Relaxed point defects in Ti3Sn7O20 (Cmmm)

Each is one defect in a periodic cell, named by the atoms that it adds and removes. Nearby atoms may have rearranged, and its site needn't be the most stable one. Unless it was free, the lattice is the bulk crystal's, which may come from another functional.

One interstitial Ti atom (O80Sn28Ti13, charge +3, atomic moments summing to 0.9 μB), loosely relaxed in r2SCAN:
121
Lattice="6.6573 -6.6625 0 -6.6573 -6.6625 0 0 0 -15.678" pbc="T T T"
O 0.04 -11.376 -15.674
Ti -3.361 -9.936 -15.674
O -0.196 -8.726 -15.675
Ti 1.666 -8.33 -15.659
O -3.252 -7.99 -15.673
O 3.528 -7.932 -15.675
O -3.323 -5.344 -15.673
O 3.291 -5.282 -15.674
O -0.002 -4.652 -15.673
O -0.073 -2.005 -15.673
Ti 0.035 -0.059 -15.674
O 2.003 -9.788 -14.28
O 1.328 -6.87 -14.281
O -5.376 -6.717 -14.18
O 2.05 -3.278 -14.18
Sn -0.118 -10.151 -14.052
O -2.118 -10.067 -14.149
Sn -3.353 -6.683 -14.07
O -1.281 -6.606 -14.131
O 5.45 -6.59 -14.149
Sn 3.449 -6.506 -14.052
O -2.045 -3.389 -14.131
Sn 0.028 -3.312 -14.07
Sn 3.293 -9.951 -12.533
O -0.029 -8.76 -12.531
O -3.31 -7.926 -12.474
O 3.361 -7.898 -12.531
Sn -6.616 -6.697 -12.508
Sn 0.039 -6.706 -12.533
O -3.4 -5.347 -12.518
O 0.075 -4.648 -12.518
Sn 3.291 -3.298 -12.508
O -0.015 -2.069 -12.475
O 0.064 -11.319 -12.442
O 3.267 -5.338 -12.442
O -1.971 -9.994 -10.99
O 1.974 -9.938 -10.983
O -5.288 -6.694 -10.963
O 1.358 -6.72 -10.983
O 5.304 -6.664 -10.99
O -1.343 -6.648 -11.006
O -1.982 -3.347 -11.006
O 1.962 -3.301 -10.962
Ti -0.011 -9.977 -10.927
Ti 3.343 -6.681 -10.928
Ti -3.314 -6.638 -10.94
Ti -0.011 -3.357 -10.939
O 0.015 -11.275 -9.479
O -0.016 -8.727 -9.462
O -3.298 -7.924 -9.476
O 3.349 -7.931 -9.462
O -3.329 -5.381 -9.471
O 3.318 -5.382 -9.479
O 0.005 -4.614 -9.471
O -0.026 -2.071 -9.476
Sn -3.323 -9.984 -9.429
Sn -0.004 -6.668 -9.43
Sn -3.319 -3.327 -9.43
Sn 0 -0.011 -9.428
O -2.028 -10.01 -7.833
Sn 0.006 -10.019 -7.833
O 2.036 -9.986 -7.834
O -5.358 -6.683 -7.834
Sn -3.326 -6.664 -7.833
O -1.297 -6.653 -7.835
O 1.297 -6.672 -7.834
Sn 3.327 -6.639 -7.834
O 5.361 -6.648 -7.833
O -2.026 -3.343 -7.834
Sn 0.003 -3.332 -7.833
O 2.035 -3.312 -7.834
O 0.015 -11.276 -6.188
Sn -3.324 -9.983 -6.238
O -0.017 -8.726 -6.206
O -3.298 -7.924 -6.19
O 3.35 -7.931 -6.205
Sn -0.007 -6.668 -6.238
O -3.328 -5.381 -6.196
O 3.318 -5.382 -6.189
O 0.003 -4.614 -6.196
Sn -3.318 -3.327 -6.238
O -0.026 -2.071 -6.19
Sn 0.001 -0.013 -6.239
O -1.971 -9.995 -4.678
Ti -0.011 -9.979 -4.743
O 1.974 -9.94 -4.687
O -5.288 -6.693 -4.704
O 1.359 -6.717 -4.687
Ti 3.343 -6.679 -4.742
O 5.304 -6.662 -4.678
Ti -3.314 -6.637 -4.726
O -1.343 -6.646 -4.66
Ti -0.011 -3.358 -4.726
O -1.982 -3.348 -4.66
O 1.963 -3.302 -4.704
O 0.065 -11.317 -3.224
O -3.311 -7.927 -3.192
Sn -6.619 -6.695 -3.16
O 3.267 -5.341 -3.224
Sn 3.293 -3.3 -3.16
O -0.015 -2.068 -3.193
Sn 3.29 -9.951 -3.134
O -0.024 -8.758 -3.139
O 3.356 -7.9 -3.139
Sn 0.042 -6.706 -3.135
O -3.402 -5.347 -3.148
O 0.077 -4.648 -3.148
Sn -0.112 -10.144 -1.616
Sn -3.356 -6.684 -1.597
Sn 3.443 -6.513 -1.616
Sn 0.031 -3.311 -1.597
O -2.116 -10.065 -1.518
O -5.377 -6.718 -1.488
O -1.284 -6.605 -1.54
O 5.447 -6.593 -1.518
O -2.041 -3.391 -1.54
O 2.052 -3.277 -1.488
O 2.009 -9.791 -1.381
O 1.323 -6.867 -1.381
Ti -0.246 -6.498 0.001
Ti -3.08 -3.497 0

One interstitial Sn atom (O80Sn29Ti12, charge +4), loosely relaxed in r2SCAN:
121
Lattice="6.6573 -6.6625 0 -6.6573 -6.6625 0 0 0 -15.678" pbc="T T T"
Sn 0.294 -6.477 -15.676
Ti 2.953 -3.595 -15.676
O -2.022 -9.769 -14.343
O -1.286 -6.902 -14.301
O 2.157 -10.05 -14.156
O 5.421 -6.691 -14.192
O -5.407 -6.554 -14.157
O -2.028 -3.244 -14.191
O 2.062 -3.364 -14.101
Sn -0.019 -3.255 -14.055
Sn 0.17 -10.138 -14.037
Sn 3.415 -6.698 -14.042
O 1.369 -6.599 -14.032
Sn -3.406 -6.496 -14.046
Sn -3.261 -9.937 -12.512
O 0.038 -8.753 -12.543
O -3.318 -7.889 -12.544
O 3.37 -7.926 -12.452
Sn -0.002 -6.698 -12.504
O -3.215 -5.326 -12.45
O 3.462 -5.327 -12.521
O -0.061 -4.629 -12.531
Sn -3.253 -3.293 -12.501
O 0.052 -2.038 -12.466
Sn -0.002 -0.012 -12.505
O -0.049 -11.304 -12.447
O 2.006 -9.985 -10.996
O -1.935 -9.913 -10.979
O -1.327 -6.712 -10.974
O 5.328 -6.674 -10.961
O -5.266 -6.638 -10.996
O 1.384 -6.631 -10.997
O -1.923 -3.294 -10.961
O 2.016 -3.342 -11.003
Ti 0.049 -9.958 -10.916
Ti -3.316 -6.666 -10.92
Ti 3.362 -6.617 -10.93
Ti 0.042 -3.359 -10.933
O 0.019 -11.259 -9.486
O 0.061 -8.711 -9.466
O -3.322 -7.917 -9.468
O 3.337 -7.911 -9.479
O -3.28 -5.368 -9.486
O 3.375 -5.363 -9.47
O 0.029 -4.601 -9.471
O 0.067 -2.056 -9.485
Sn -3.299 -9.974 -9.428
Sn -6.615 -6.66 -9.432
Sn 0.046 -6.654 -9.426
Sn -3.296 -3.305 -9.431
O -1.994 -9.959 -7.838
Sn 0.035 -10.003 -7.839
O 2.065 -10.001 -7.839
O -1.262 -6.664 -7.839
Sn 3.372 -6.65 -7.839
O 5.401 -6.669 -7.839
O -5.321 -6.625 -7.839
Sn -3.291 -6.627 -7.839
O 1.341 -6.633 -7.839
O -1.997 -3.297 -7.839
Sn 0.034 -3.309 -7.839
O 2.064 -3.33 -7.839
Sn 0.046 -6.654 -6.252
O 0.018 -11.259 -6.192
Sn -3.299 -9.974 -6.249
O 0.061 -8.711 -6.212
O -3.323 -7.916 -6.209
O 3.336 -7.911 -6.198
Sn -6.616 -6.66 -6.246
O -3.28 -5.368 -6.192
O 3.375 -5.363 -6.207
O 0.028 -4.601 -6.208
Sn -3.297 -3.305 -6.247
O 0.066 -2.056 -6.194
Ti 0.048 -9.957 -4.762
Ti -3.316 -6.666 -4.758
O 2.005 -9.985 -4.682
O -1.935 -9.911 -4.698
O -1.327 -6.714 -4.703
O 5.327 -6.676 -4.718
O -5.267 -6.639 -4.681
O 1.383 -6.631 -4.681
Ti 3.361 -6.618 -4.749
Ti 0.04 -3.357 -4.746
O -1.924 -3.293 -4.718
O 2.014 -3.342 -4.676
O -0.052 -11.305 -3.232
Sn -3.265 -9.938 -3.169
O 3.368 -7.926 -3.225
Sn -0.001 -6.697 -3.174
O -3.215 -5.326 -3.229
O 3.461 -5.327 -3.157
Sn -3.253 -3.292 -3.177
O 0.053 -2.039 -3.212
Sn -0.004 -0.013 -3.173
O 0.038 -8.754 -3.133
O -3.32 -7.889 -3.132
O -0.062 -4.629 -3.147
Sn 0.171 -10.141 -1.641
Sn 3.413 -6.697 -1.636
O 1.366 -6.596 -1.643
Sn -3.41 -6.493 -1.632
O 2.062 -3.364 -1.575
Sn -0.019 -3.257 -1.622
O 2.158 -10.052 -1.522
O 5.42 -6.69 -1.486
O -5.409 -6.552 -1.522
O -2.028 -3.245 -1.487
O -1.288 -6.903 -1.375
O -2.024 -9.769 -1.338
O -0.021 -11.317 0
Ti 3.394 -9.917 0
O 0.19 -8.676 -0.001
Ti -1.701 -8.436 -0.004
O 3.261 -7.969 0
O -3.477 -7.947 -0.001
O 3.311 -5.363 0
O -3.229 -5.286 0
O 0.117 -4.522 0.001
O 0.123 -1.953 0
Ti 0.014 -0.028 0

One interstitial Sn atom (O80Sn29Ti12, charge +2), loosely relaxed in r2SCAN:
121
Lattice="6.6573 -6.6625 0 -6.6573 -6.6625 0 0 0 -15.678" pbc="T T T"
O 3.359 -8.04 -15.676
O -1.984 -10.093 -14.227
Sn 0.056 -10.084 -14.16
O 2.087 -10.029 -14.19
O -5.374 -6.705 -14.205
O -1.312 -6.654 -14.24
O 1.246 -6.743 -14.158
Sn -3.347 -6.646 -14.163
Sn 3.296 -6.645 -14.161
O 5.357 -6.6 -14.163
O -2.005 -3.449 -14.177
Sn 0.052 -3.403 -14.149
O 2.114 -3.33 -14.142
Sn -3.151 -9.908 -12.618
O 3.377 -7.997 -12.622
Sn -0.139 -6.828 -12.631
Sn -6.613 -6.689 -12.606
Sn -3.307 -3.389 -12.593
O -0.027 -2.069 -12.599
O 0.088 -11.32 -12.484
O -0.054 -8.827 -12.52
O -3.221 -7.904 -12.525
O -3.363 -5.416 -12.485
O 0.152 -4.717 -12.455
O 3.1 -5.34 -12.416
O -1.919 -10.082 -10.997
Ti 0.082 -10.075 -10.986
O 2.011 -9.93 -10.996
O 1.26 -6.865 -10.994
Sn 3.441 -6.878 -10.98
O -5.289 -6.787 -10.997
Ti -3.352 -6.666 -10.983
O -1.36 -6.672 -10.994
O 5.416 -6.695 -10.998
Ti 1.486 -4.89 -10.988
O -2.025 -3.342 -10.996
Ti -0.091 -3.086 -10.977
O 2.105 -3.096 -10.992
O 3.1 -5.342 -9.554
O 0.092 -11.312 -9.481
O -3.37 -5.423 -9.478
O 0.153 -4.706 -9.518
Sn -3.154 -9.905 -9.39
O -0.058 -8.829 -9.444
O -3.219 -7.9 -9.436
Sn -0.132 -6.829 -9.376
Sn -6.611 -6.68 -9.405
Sn -3.311 -3.395 -9.413
O -0.034 -2.062 -9.36
O 3.383 -8.001 -9.338
O 1.264 -6.747 -7.852
O 5.341 -6.578 -7.857
O 2.096 -3.322 -7.869
O -1.974 -10.104 -7.787
Sn 0.057 -10.078 -7.791
O 2.074 -10.027 -7.82
O -5.363 -6.705 -7.807
Sn -3.347 -6.65 -7.785
O -1.322 -6.642 -7.778
Sn 3.296 -6.647 -7.788
O -1.987 -3.467 -7.842
Sn 0.052 -3.397 -7.8
O 0.047 -11.321 -6.171
O 0.007 -8.762 -6.201
O -3.305 -7.965 -6.199
O 3.37 -7.957 -6.201
Sn 0.018 -6.706 -6.202
O -3.343 -5.403 -6.166
O 3.288 -5.403 -6.183
O 0.069 -4.651 -6.188
Sn 3.338 -3.353 -6.208
Sn -3.281 -3.348 -6.218
O -0.014 -2.096 -6.203
Sn -0.026 -0.045 -6.218
O -1.955 -10.038 -4.682
Ti 0.028 -10.02 -4.681
O 1.997 -9.996 -4.686
O -5.299 -6.729 -4.688
Ti -3.334 -6.7 -4.681
O -1.348 -6.688 -4.681
O 1.368 -6.726 -4.666
Ti 3.331 -6.706 -4.666
O 5.303 -6.687 -4.67
O -1.95 -3.373 -4.671
Ti 0.021 -3.355 -4.672
O 1.988 -3.337 -4.67
O 0.035 -11.309 -3.186
O 0 -8.756 -3.182
O -3.303 -7.975 -3.182
O 3.355 -7.977 -3.184
O -3.337 -5.423 -3.184
O 3.328 -5.418 -3.179
O 0.028 -4.647 -3.183
O 0.002 -2.091 -3.178
Sn -0.007 -6.701 -3.131
Sn -3.318 -3.375 -3.13
Sn 3.358 -3.366 -3.131
Sn 0.019 -0.035 -3.131
Sn 0.022 -10.036 -1.572
Sn -3.325 -6.702 -1.571
Sn 3.336 -6.704 -1.57
Sn 0.015 -3.373 -1.565
O -2.035 -10.037 -1.501
O 2.077 -9.998 -1.505
O -5.382 -6.729 -1.502
O -1.267 -6.692 -1.502
O 1.285 -6.726 -1.52
O 5.386 -6.691 -1.512
O -2.033 -3.373 -1.51
O 2.071 -3.339 -1.513
O 0.048 -11.402 -0.035
O 0.018 -8.688 -0.003
O -3.313 -8.047 -0.002
Ti 0.037 -6.727 -0.048
O -3.345 -5.329 -0.039
O 3.282 -5.33 -0.025
O 0.075 -4.734 -0.014
Ti -3.292 -3.351 -0.032
Ti 3.325 -3.335 -0.047
O -0.007 -2.021 0.001
Ti -0.024 -0.055 -0.039

One interstitial Sn atom (O80Sn29Ti12, charge +3, atomic moments summing to 0.9 μB), loosely relaxed in r2SCAN:
121
Lattice="6.6573 -6.6625 0 -6.6573 -6.6625 0 0 0 -15.678" pbc="T T T"
O -1.977 -9.818 -14.265
O -1.302 -6.898 -14.278
O 2.157 -10.049 -14.152
O 5.416 -6.69 -14.187
O -2.016 -3.243 -14.186
Sn 3.399 -6.666 -14.063
O -5.412 -6.551 -14.148
Sn -3.408 -6.49 -14.053
O 2.067 -3.362 -14.093
Sn 0.004 -3.27 -14.065
Sn 0.163 -10.134 -14.041
O 1.351 -6.607 -14.036
Sn -3.257 -9.938 -12.519
O 0.058 -8.753 -12.522
O -3.322 -7.882 -12.533
O 3.368 -7.914 -12.466
Sn -0.012 -6.699 -12.509
O 3.453 -5.332 -12.504
O -0.062 -4.629 -12.519
Sn -3.249 -3.283 -12.508
O 0.047 -2.044 -12.466
Sn -0.01 -0.016 -12.507
O -0.026 -11.304 -12.437
O -3.223 -5.322 -12.446
O 2.014 -9.979 -10.993
O -1.931 -9.916 -10.977
O -1.331 -6.711 -10.969
O 5.325 -6.676 -10.958
O -5.27 -6.645 -10.994
O 1.378 -6.632 -10.996
O -1.922 -3.29 -10.96
O 2.018 -3.338 -11.001
Ti 0.055 -9.957 -10.924
Ti -3.32 -6.668 -10.926
Ti 3.354 -6.62 -10.942
Ti 0.046 -3.357 -10.942
O 0.025 -11.261 -9.482
O 0.061 -8.711 -9.462
O -3.321 -7.918 -9.466
O 3.337 -7.911 -9.478
O -3.284 -5.367 -9.483
O 3.372 -5.366 -9.471
O 0.03 -4.601 -9.47
O 0.065 -2.056 -9.481
Sn -3.296 -9.976 -9.43
Sn -6.617 -6.661 -9.432
Sn 0.044 -6.654 -9.425
Sn -3.293 -3.306 -9.431
O -1.993 -9.964 -7.839
Sn 0.037 -10.004 -7.839
O 2.068 -9.998 -7.839
O -1.264 -6.661 -7.839
Sn 3.371 -6.65 -7.839
O 5.4 -6.668 -7.839
O -5.322 -6.63 -7.839
Sn -3.292 -6.627 -7.839
O 1.34 -6.634 -7.839
O -1.994 -3.3 -7.839
Sn 0.037 -3.311 -7.839
O 2.066 -3.33 -7.839
Sn 0.044 -6.654 -6.252
O 0.025 -11.261 -6.196
Sn -3.296 -9.976 -6.247
O 0.061 -8.711 -6.216
O -3.321 -7.918 -6.212
O 3.337 -7.911 -6.2
Sn -6.617 -6.66 -6.246
O -3.284 -5.367 -6.195
O 3.372 -5.365 -6.207
O 0.03 -4.601 -6.208
Sn -3.293 -3.306 -6.247
O 0.065 -2.056 -6.197
Ti 0.054 -9.957 -4.753
Ti -3.32 -6.668 -4.751
O 2.014 -9.979 -4.685
O -1.931 -9.915 -4.701
O -1.331 -6.711 -4.709
O 5.325 -6.676 -4.72
O -5.27 -6.645 -4.683
O 1.378 -6.632 -4.682
Ti 3.354 -6.62 -4.736
Ti 0.046 -3.357 -4.737
O -1.922 -3.289 -4.717
O 2.018 -3.338 -4.677
O -0.027 -11.305 -3.242
Sn -3.258 -9.938 -3.159
O 0.059 -8.753 -3.155
O 3.368 -7.913 -3.211
Sn -0.012 -6.699 -3.17
O -3.223 -5.322 -3.232
O 3.453 -5.332 -3.173
O -0.062 -4.629 -3.159
Sn -3.248 -3.283 -3.171
O 0.047 -2.044 -3.212
Sn -0.01 -0.016 -3.171
O -3.323 -7.882 -3.144
Sn 0.163 -10.135 -1.637
Sn 3.398 -6.666 -1.615
O 1.35 -6.606 -1.642
Sn -3.409 -6.489 -1.625
O 2.068 -3.362 -1.584
Sn 0.004 -3.27 -1.613
O 2.158 -10.049 -1.526
O 5.415 -6.689 -1.491
O -5.413 -6.551 -1.53
O -2.016 -3.243 -1.492
O -1.976 -9.818 -1.415
O -1.303 -6.899 -1.4
O -0.003 -11.336 0
Ti 3.401 -9.911 0
O 0.187 -8.703 0
Ti -1.746 -8.473 -0.002
O 3.265 -7.972 0
O -3.531 -7.905 0
Sn 0.259 -6.511 0.001
O 3.308 -5.354 0
O -3.23 -5.265 0
O 0.072 -4.548 0
Ti 3.044 -3.499 0.001
O 0.12 -1.954 0
Ti 0.01 -0.026 0

O in place of one Ti atom (O81Sn28Ti11, charge -2), loosely relaxed in r2SCAN:
120
Lattice="6.6573 -6.6625 0 -6.6573 -6.6625 0 0 0 -15.678" pbc="T T T"
Ti 3.287 -10.016 -15.674
O -0.01 -8.567 -15.672
O 3.245 -8.013 -15.656
Ti -0.053 -6.681 -15.647
O -2.104 -9.981 -14.157
O 2.06 -9.999 -14.166
O -1.303 -6.624 -14.162
O 1.258 -6.604 -14.176
O -2.059 -3.26 -14.171
O 2.013 -3.285 -14.197
Sn -0.022 -10.05 -14.136
Sn -3.378 -6.655 -14.116
Sn 3.316 -6.63 -14.095
Sn -0.027 -3.301 -14.118
O -5.314 -6.711 -14.044
O 5.234 -6.499 -13.896
Sn 0.021 -13.303 -12.608
Sn 3.318 -9.969 -12.543
O -0.009 -8.713 -12.529
Sn -0.002 -6.658 -12.543
O -3.275 -5.356 -12.455
O -0.012 -4.598 -12.494
Sn 3.287 -3.311 -12.549
O -0.021 -2.07 -12.475
O 0.037 -11.225 -12.44
O -3.269 -7.934 -12.448
O 3.245 -7.93 -12.447
O 3.194 -5.346 -12.423
O -1.983 -9.997 -10.998
Ti -0.005 -9.986 -11.002
O 1.975 -9.982 -10.974
O -5.295 -6.66 -10.98
O -1.346 -6.658 -10.98
O 1.336 -6.671 -10.975
O 5.298 -6.65 -10.972
Ti -3.331 -6.647 -11.003
Ti 3.344 -6.644 -10.995
O -1.98 -3.303 -10.985
Ti -0.01 -3.308 -10.997
O 1.962 -3.29 -10.973
Sn 0.008 -13.313 -9.455
O 0.001 -11.255 -9.47
O -0.003 -8.714 -9.458
O -3.314 -7.93 -9.463
O 3.326 -7.928 -9.454
O -3.312 -5.374 -9.462
O 3.321 -5.375 -9.455
O -0.004 -4.606 -9.478
O -0.003 -2.052 -9.469
Sn -3.319 -9.983 -9.445
Sn 3.328 -9.98 -9.438
Sn 0.005 -6.662 -9.441
Sn 0.007 -3.344 -7.86
O -2.025 -10.002 -7.839
Sn 0.007 -9.987 -7.84
O 2.04 -9.994 -7.829
O -5.354 -6.65 -7.842
Sn -3.313 -6.658 -7.847
O -1.273 -6.667 -7.832
O 1.316 -6.66 -7.836
Sn 3.348 -6.658 -7.84
O 5.378 -6.661 -7.833
O -2.028 -3.313 -7.838
O 2.043 -3.338 -7.839
O -0.005 -11.27 -6.203
Sn -3.311 -9.995 -6.243
O 0.019 -8.731 -6.198
O -3.308 -7.944 -6.228
O 3.348 -7.937 -6.197
Sn -6.646 -6.665 -6.237
Sn 0.036 -6.674 -6.24
O -3.286 -5.387 -6.219
O 3.367 -5.396 -6.193
O 0.005 -4.617 -6.232
Sn -3.322 -3.338 -6.237
O 0.023 -2.064 -6.229
O -1.969 -10.005 -4.691
Ti -0.004 -10.022 -4.681
O 1.981 -10.017 -4.687
O -5.26 -6.66 -4.74
Ti -3.287 -6.672 -4.7
O -1.317 -6.704 -4.713
O 1.38 -6.661 -4.682
Ti 3.374 -6.675 -4.685
O 1.995 -3.374 -4.705
O -1.964 -3.298 -4.702
Ti 0.007 -3.327 -4.739
O 5.351 -6.701 -4.647
O -3.239 -5.379 -3.255
O -0.016 -4.65 -3.254
O 0.069 -2.108 -3.255
O -0.05 -11.285 -3.204
O 0.012 -8.744 -3.168
O -3.281 -7.951 -3.241
O 3.283 -7.941 -3.197
O 3.396 -5.411 -3.152
Sn -6.522 -6.689 -3.112
Sn -0.003 -6.7 -3.137
Sn -3.313 -3.335 -3.137
Sn 3.324 -3.343 -3.133
O -5.263 -6.586 -1.652
O 5.351 -7.107 -1.612
Sn -3.328 -6.654 -1.573
Sn -0.01 -3.407 -1.643
Sn 0.001 -10.03 -1.539
O 2.072 -9.976 -1.529
O -2.076 -9.95 -1.526
Sn 3.256 -6.692 -1.533
O -1.284 -6.63 -1.525
O 1.235 -6.616 -1.513
O 2.035 -3.35 -1.529
O -2.049 -3.323 -1.527
O 5.931 -7.294 -0.27
O 0.009 -1.942 -0.156
O -0.05 -11.255 -0.014
Ti -3.307 -9.967 -0.012
O -3.279 -8.017 -0.014
O -3.28 -5.282 0
O 3.343 -5.307 -0.033
O -0.02 -4.625 -0.003

O in place of one Ti atom (O81Sn28Ti11, charge -4), loosely relaxed in r2SCAN:
120
Lattice="6.6573 -6.6625 0 -6.6573 -6.6625 0 0 0 -15.678" pbc="T T T"
Ti -3.325 -9.989 -15.667
Ti 3.305 -9.999 -15.656
O -3.285 -8.039 -15.667
Ti -0.01 -6.693 -15.672
O -3.287 -5.307 -15.67
O -0.006 -4.764 -15.676
O 0.044 -11.277 -15.634
O 3.175 -8.062 -15.633
O 0.049 -2.099 -15.643
O -2.061 -9.995 -14.145
Sn 0.007 -10.027 -14.133
O 2.07 -10.015 -14.112
Sn -3.347 -6.666 -14.108
O -1.292 -6.681 -14.14
O 1.275 -6.663 -14.137
Sn 3.33 -6.671 -14.106
O -2.059 -3.351 -14.143
O 2.078 -3.374 -14.134
Sn 0.007 -3.335 -14.132
O -5.269 -6.679 -14.003
O 5.256 -6.68 -14
Sn -0.004 -0.013 -12.655
O 0.002 -8.73 -12.491
Sn -0.004 -6.673 -12.539
O 0 -4.617 -12.481
Sn -3.309 -3.341 -12.532
Sn 3.34 -3.343 -12.534
O -0.003 -11.252 -12.433
O -3.253 -7.961 -12.425
O 3.263 -7.96 -12.418
O -3.247 -5.385 -12.42
O 3.265 -5.385 -12.421
O 0.006 -2.098 -12.439
O -1.968 -10.012 -10.966
Ti 0.01 -10.015 -11.003
O 1.988 -10.013 -10.968
O -5.293 -6.674 -10.988
Ti -3.339 -6.674 -10.999
O -1.335 -6.672 -10.96
O 1.346 -6.672 -10.971
Ti 3.352 -6.673 -10.997
O 5.308 -6.674 -10.978
O -1.965 -3.324 -10.962
Ti 0.011 -3.322 -10.998
O 1.987 -3.323 -10.966
O 0.018 -11.274 -9.462
O 0.012 -8.725 -9.452
Sn -6.64 -6.668 -9.46
O -3.319 -5.39 -9.451
O 3.329 -5.388 -9.45
O 0.019 -4.61 -9.451
O 0.016 -2.064 -9.456
Sn -3.317 -9.998 -9.429
O -3.313 -7.945 -9.443
O 3.332 -7.945 -9.446
Sn 0.016 -6.668 -9.431
Sn -3.319 -3.337 -9.43
O -2.018 -10.017 -7.833
Sn 0.021 -10.001 -7.837
O 2.055 -9.999 -7.831
O -5.358 -6.671 -7.834
Sn -3.32 -6.658 -7.832
O -1.283 -6.651 -7.835
O 1.31 -6.657 -7.828
Sn 3.346 -6.662 -7.835
O 5.381 -6.654 -7.843
O -2.011 -3.334 -7.839
Sn 0.024 -3.339 -7.831
O 2.056 -3.328 -7.821
Sn -0.001 -13.319 -6.222
O 0.022 -11.264 -6.211
Sn -3.296 -9.992 -6.225
O -0.001 -8.714 -6.236
O -3.286 -7.941 -6.217
O 3.36 -7.931 -6.219
Sn 0.007 -6.666 -6.236
O -3.31 -5.382 -6.211
O 3.335 -5.385 -6.206
O 0.014 -4.609 -6.203
Sn -3.295 -3.323 -6.24
O -0.006 -2.058 -6.21
O -1.962 -10.03 -4.67
Ti 0.035 -9.965 -4.665
O 2.02 -9.929 -4.717
O -5.282 -6.691 -4.716
Ti -3.327 -6.667 -4.669
O -1.333 -6.665 -4.692
O 1.339 -6.709 -4.7
O 5.319 -6.653 -4.666
Ti 3.34 -6.65 -4.667
O -1.961 -3.325 -4.686
Ti 0.007 -3.329 -4.665
O 1.983 -3.305 -4.707
O 0.206 -11.213 -3.31
O 3.14 -5.389 -3.255
O -0.005 -8.729 -3.157
O -3.273 -7.953 -3.238
O 3.319 -7.934 -3.204
O -3.273 -5.378 -3.239
O 0.009 -4.602 -3.176
O 0.002 -2.074 -3.221
Sn -6.602 -6.668 -3.065
Sn 0.004 -6.672 -3.114
Sn -3.322 -3.33 -3.122
Sn 3.318 -3.344 -3.124
O 5.28 -5.772 -1.946
O -5.288 -6.671 -1.644
Sn -3.352 -6.669 -1.55
Sn -0.007 -10.114 -1.533
O 2.068 -9.995 -1.525
O -2.068 -9.94 -1.525
O -1.296 -6.665 -1.522
O 1.277 -6.675 -1.515
Sn 3.335 -6.687 -1.538
O -2.067 -3.343 -1.508
Sn -0.002 -3.298 -1.515
O 2.066 -3.346 -1.519
O 5.311 -7.18 -1.25
O -0.004 -8.606 -0.006
O 3.293 -5.315 -0.008

O in place of one Ti atom (O81Sn28Ti11, charge -1, atomic moments summing to 0.9 μB), loosely relaxed in r2SCAN:
120
Lattice="6.6573 -6.6625 0 -6.6573 -6.6625 0 0 0 -15.678" pbc="T T T"
O -0.018 -8.57 -15.675
O 3.282 -8.006 -15.665
Ti -0.078 -6.692 -15.651
O -2.1 -9.978 -14.165
O 2.064 -9.989 -14.173
O -1.313 -6.618 -14.166
O 1.232 -6.604 -14.177
O -2.054 -3.282 -14.164
O 2.009 -3.282 -14.188
Sn -0.016 -10.049 -14.138
O -5.331 -6.716 -14.072
Sn -3.387 -6.653 -14.113
Sn 3.268 -6.644 -14.105
Sn -0.025 -3.354 -14.067
O 5.242 -6.621 -13.98
Sn -6.618 -6.66 -12.607
O 0.001 -11.252 -12.462
Sn 3.321 -9.976 -12.543
O -0.009 -8.726 -12.531
O -3.275 -7.935 -12.457
O 3.251 -7.931 -12.464
Sn -0.021 -6.68 -12.538
O -3.286 -5.362 -12.46
O 3.252 -5.36 -12.463
O -0.014 -4.625 -12.462
Sn 3.294 -3.311 -12.548
O -0.018 -2.081 -12.468
O -1.983 -9.997 -10.998
Ti -0.008 -9.997 -11.003
O 1.97 -9.989 -10.984
O -5.293 -6.666 -10.984
Ti -3.33 -6.654 -10.998
O -1.347 -6.673 -10.974
O 1.343 -6.673 -10.985
Ti 3.34 -6.657 -10.991
O 5.307 -6.664 -11.007
O -1.981 -3.305 -10.984
Ti -0.01 -3.315 -10.97
O 1.965 -3.309 -10.978
Sn 0.007 -13.316 -9.464
O -0.003 -11.261 -9.477
O 0 -8.723 -9.467
O -3.318 -7.934 -9.465
O 3.332 -7.929 -9.465
O -3.314 -5.378 -9.467
O 3.331 -5.382 -9.467
O -0.002 -4.612 -9.471
O -0.002 -2.055 -9.466
Sn -3.321 -9.986 -9.444
Sn 3.323 -9.987 -9.441
Sn 0.011 -6.67 -9.44
O -5.353 -6.651 -7.853
Sn 0.004 -3.346 -7.853
O -2.028 -10.007 -7.838
Sn 0.003 -9.992 -7.843
O 2.036 -9.987 -7.833
Sn -3.309 -6.658 -7.849
O -1.269 -6.668 -7.833
O 1.32 -6.665 -7.836
Sn 3.35 -6.655 -7.841
O 5.377 -6.66 -7.843
O -2.032 -3.314 -7.839
O 2.04 -3.344 -7.838
Sn -6.64 -6.662 -6.252
O 0.002 -11.269 -6.203
Sn -3.317 -9.99 -6.24
O 0.014 -8.731 -6.199
O -3.305 -7.94 -6.226
O 3.354 -7.931 -6.192
Sn 0.039 -6.675 -6.24
O -3.292 -5.385 -6.221
O 3.362 -5.393 -6.187
O 0.01 -4.618 -6.222
Sn -3.328 -3.335 -6.237
O 0.018 -2.062 -6.227
O -1.973 -10.003 -4.688
Ti -0.008 -10.014 -4.687
O 1.981 -9.993 -4.681
O -5.258 -6.666 -4.75
Ti -3.282 -6.667 -4.706
O -1.315 -6.695 -4.711
O 1.387 -6.674 -4.674
Ti 3.371 -6.668 -4.692
O 5.353 -6.688 -4.657
O 1.988 -3.356 -4.696
O -1.967 -3.302 -4.703
Ti 0.001 -3.327 -4.742
O -0.009 -4.648 -3.257
O -0.047 -11.289 -3.201
O 0.003 -8.743 -3.164
O -3.275 -7.942 -3.235
O 3.342 -7.923 -3.162
O -3.259 -5.373 -3.249
O 0.027 -2.092 -3.238
Sn -6.529 -6.685 -3.149
Sn -0.004 -6.699 -3.137
O 3.4 -5.4 -3.138
Sn -3.313 -3.324 -3.137
Sn 3.323 -3.331 -3.128
O -5.276 -6.615 -1.668
Sn -0.014 -3.406 -1.651
Sn -3.328 -6.646 -1.58
O -2.082 -9.953 -1.514
Sn -0.002 -10.034 -1.546
O 2.07 -9.964 -1.523
O 5.413 -7.006 -1.483
Sn 3.238 -6.672 -1.526
O -1.287 -6.615 -1.523
O 1.223 -6.609 -1.504
O -2.049 -3.333 -1.529
O 2.022 -3.317 -1.522
O -0.464 -0.513 -0.277
O -0.135 -1.917 -0.113
O -0.042 -11.261 -0.014
Ti -3.309 -9.954 -0.005
Ti 3.291 -10.023 0
O -3.295 -8.006 -0.016
O -3.299 -5.286 -0.004
O 3.326 -5.301 -0.017
O -0.021 -4.59 0
